Relaxed structures from a DFT study of Cr on Hf's site in HfZrO4 (P-1)

They can include metastable forms and reference structures, such as a clean host or a free molecule. Learned potentials proposed many of the starting structures, and made any amorphous part.

A periodic cell (CrHf11O48Zr12, charge -4, net moment 2 μB), relaxed in HSE06:
72
Lattice="-6.0065 5.1987 -5.2178 -6.0416 -5.2094 -5.2139 -3.3502 0.0228 10.493" pbc="T T T"
O -8.531 -0.904 -6.992
Zr -10.239 0.253 -6.753
Hf -7.338 -2.397 -6.273
Hf -7.31 2.894 -6.261
O -9.045 1.755 -6.003
O -10.941 -1.27 -5.317
O -6.255 -3.86 -5.059
O -6.249 1.319 -5.071
O -11.355 1.281 -5.047
O -8.14 -1.739 -4.395
O -8.064 3.501 -4.396
Hf -9.844 -2.834 -4.128
Hf -9.782 2.379 -4.107
Zr -6.905 -0.261 -3.673
Zr -12.055 -0.211 -3.647
O -8.631 0.869 -3.4
O -10.466 -1.366 -2.72
O -5.374 -1.35 -2.695
O -5.312 3.834 -2.696
O -5.834 1.344 -2.475
O -10.969 1.363 -2.488
O -5.93 -3.975 -2.335
O -12.813 -0.904 -1.793
O -7.674 -0.939 -1.796
O -2.559 -0.882 -1.829
O -7.659 4.299 -1.804
Zr -9.412 0.199 -1.488
Zr -4.259 0.181 -1.541
Zr -14.548 0.239 -1.449
Hf -6.457 -2.405 -1.092
Hf -6.471 2.831 -1.072
Hf -11.581 -2.331 -1.037
O -8.207 -3.486 -0.766
O -8.176 1.736 -0.757
O -3.061 1.723 -0.802
O -4.893 -1.272 -0.085
O -9.953 -1.329 -0.041
O -5.378 1.257 0.139
O -10.487 1.302 0.193
O -7.195 3.476 0.824
O -12.304 -1.762 0.867
O -7.198 -1.75 0.851
Hf -8.961 -2.812 1.139
Hf -8.921 2.39 1.122
Zr -6.032 -0.23 1.549
Zr -0.821 -0.144 1.507
Zr -11.193 -0.191 1.588
O -7.799 -4.359 1.81
O -7.734 0.882 1.833
O -2.616 0.878 1.812
O -12.873 0.791 1.889
O -4.455 -1.338 2.515
O -9.568 3.868 2.531
O -9.561 -1.333 2.55
O -10.117 -3.822 2.759
O -10.033 1.38 2.8
O -4.916 1.356 2.756
O -6.75 -0.841 3.46
Zr -3.335 0.226 3.724
Zr -8.491 0.266 3.764
Hf -5.605 -2.392 4.184
O -7.27 -3.467 4.376
O -7.274 1.751 4.46
O -3.96 -1.256 5.128
O -9.255 -1.113 5.105
O -8.991 3.936 5.22
O -4.479 1.257 5.363
O -6.261 -1.709 6.054
Cr -7.96 -2.715 6.19
Hf -8.034 2.412 6.374
Zr -5.145 -0.224 6.773
O -6.875 0.869 7.062

A periodic cell (CrHf11O48Zr12, charge +1, net moment 1 μB), relaxed in DD-RSH-CAM:
72
Lattice="-6.0065 5.1987 -5.2178 -6.0416 -5.2094 -5.2139 -3.3502 0.0228 10.493" pbc="T T T"
O -8.598 -0.855 -7.149
Zr -10.328 0.167 -6.593
Hf -7.372 -2.346 -6.307
Hf -7.36 2.808 -6.281
O -9.06 1.673 -5.997
O -10.966 -1.294 -5.297
O -6.213 1.299 -5.079
O -6.119 -3.813 -4.968
O -11.338 1.26 -4.968
O -8.178 -1.652 -4.505
O -8.114 3.53 -4.459
Hf -9.825 -2.832 -4.086
Hf -9.76 2.375 -4.098
Zr -6.859 -0.301 -3.737
Zr -12.077 -0.224 -3.628
O -8.569 0.892 -3.362
O -5.34 -1.649 -2.961
O -10.5 -1.346 -2.694
O -5.336 3.796 -2.697
O -5.77 1.249 -2.457
O -10.886 1.345 -2.406
O -5.946 -4.138 -2.205
O -7.612 -0.964 -1.872
O -2.546 -0.937 -1.878
O -12.809 -0.864 -1.754
O -7.723 4.203 -1.842
Zr -9.305 0.202 -1.521
Zr -4.186 0.224 -1.485
Zr -14.52 0.233 -1.418
Hf -6.452 -2.464 -1.11
Hf -6.483 2.78 -1.068
O -8.174 -3.543 -0.702
O -8.168 1.668 -0.712
O -2.996 1.671 -0.735
O -4.921 -1.283 -0.188
O -10.019 -1.258 -0.086
O -10.53 1.301 0.198
O -5.332 1.279 0.164
O -7.228 -1.702 0.769
O -12.386 -1.6 0.809
O -7.244 3.526 0.797
Hf -8.899 -2.826 1.128
Hf -8.931 2.399 1.145
Zr -11.063 -0.249 1.535
Zr -6.048 -0.229 1.51
Zr -0.859 -0.184 1.579
O -13.106 1.27 1.786
O -7.726 0.924 1.867
O -2.556 0.943 1.888
O -7.719 -4.252 1.955
O -9.607 -1.341 2.488
O -4.475 -1.337 2.482
O -9.569 3.889 2.55
O -10.07 -3.87 2.837
O -10.053 1.352 2.782
O -4.889 1.35 2.78
O -6.775 -0.888 3.392
Zr -3.331 0.229 3.726
Zr -8.442 0.268 3.753
Hf -5.545 -2.35 4.118
Hf -5.553 2.839 4.174
O -7.327 -3.363 4.529
O -7.244 1.734 4.507
O -9.185 -1.198 5.052
O -4.092 -1.253 5.152
O -9.148 3.995 5.173
O -4.458 1.308 5.415
O -6.49 -1.654 5.981
Cr -7.835 -2.782 6.179
Hf -8.02 2.406 6.376
Zr -5.136 -0.171 6.809
O -6.798 0.956 7.126
